Relaxed point defects in AgMg2InTe4 (I-42m)

Each is one defect in a periodic cell, named by the atoms that it adds and removes. Nearby atoms may have rearranged, and its site needn't be the most stable one. Unless it was free, the lattice is the bulk crystal's, which may come from another functional.

One In vacancy (Ag8In7Mg16Te32, net moment 1 μB), relaxed in PBEsol:
63
Lattice="-12.9148 0 0 -12.9148 -12.9148 0 6.4574 6.4574 12.7286" pbc="T T T"
Ag 0 0 0.028
In -16.113 -9.717 0.089
Ag -6.458 -6.458 0.108
In -9.717 -3.198 0.089
Te -17.788 -11.375 1.589
Te -11.297 -11.296 1.571
Te -8.079 -8.079 1.642
Te -14.455 -8.042 1.589
Te -11.375 -4.873 1.589
Te -4.837 -4.836 1.642
Te -1.619 -1.619 1.571
Te -8.042 -1.54 1.589
Mg -12.983 -9.778 3.206
Mg -19.366 -9.73 3.192
Mg -16.101 -6.464 3.192
Mg -9.73 -6.451 3.192
Mg -6.464 -3.186 3.192
Mg -12.847 -3.137 3.206
Mg -9.778 -0.068 3.206
Mg -3.138 0.068 3.206
Te -17.714 -8.116 4.784
Te -11.354 -8.087 4.773
Te -14.477 -4.828 4.773
Te -8.116 -4.799 4.784
Te -4.828 -1.562 4.773
Te -11.481 -1.434 4.836
Te -1.434 1.434 4.836
Te -8.087 1.561 4.773
Ag -9.344 -9.344 6.053
Ag -3.572 -3.572 6.053
Ag -9.807 -3.109 6.232
Ag -3.109 3.108 6.232
In -12.915 -6.458 6.44
In -6.458 -6.458 6.361
In -6.458 0 6.44
Te -14.544 -8.158 7.948
Te -11.287 -4.757 7.948
Te -8.158 -1.629 7.948
Te -0.991 -0.991 7.922
Te 0.99 0.991 7.922
Te -4.758 1.628 7.948
Te -8.054 -8.053 8.04
Te -4.862 -4.862 8.04
Mg -12.87 -3.064 9.542
Mg -9.851 -0.045 9.542
Mg -3.064 0.045 9.542
Mg -0.045 3.064 9.542
Mg -16.091 -6.506 9.573
Mg -9.739 -6.409 9.573
Mg -6.506 -3.176 9.573
Mg -6.409 3.176 9.573
Te -14.481 -4.784 11.061
Te -4.784 -1.566 11.061
Te -8.132 1.566 11.061
Te 1.565 4.783 11.061
Te -8.059 -4.856 11.161
Te -4.857 4.856 11.161
Te -11.297 -1.618 11.292
Te -1.618 1.618 11.292
Ag -12.915 -6.458 12.627
Ag -6.458 0 12.627
In -3.222 -3.222 12.709
In 3.221 3.221 12.709
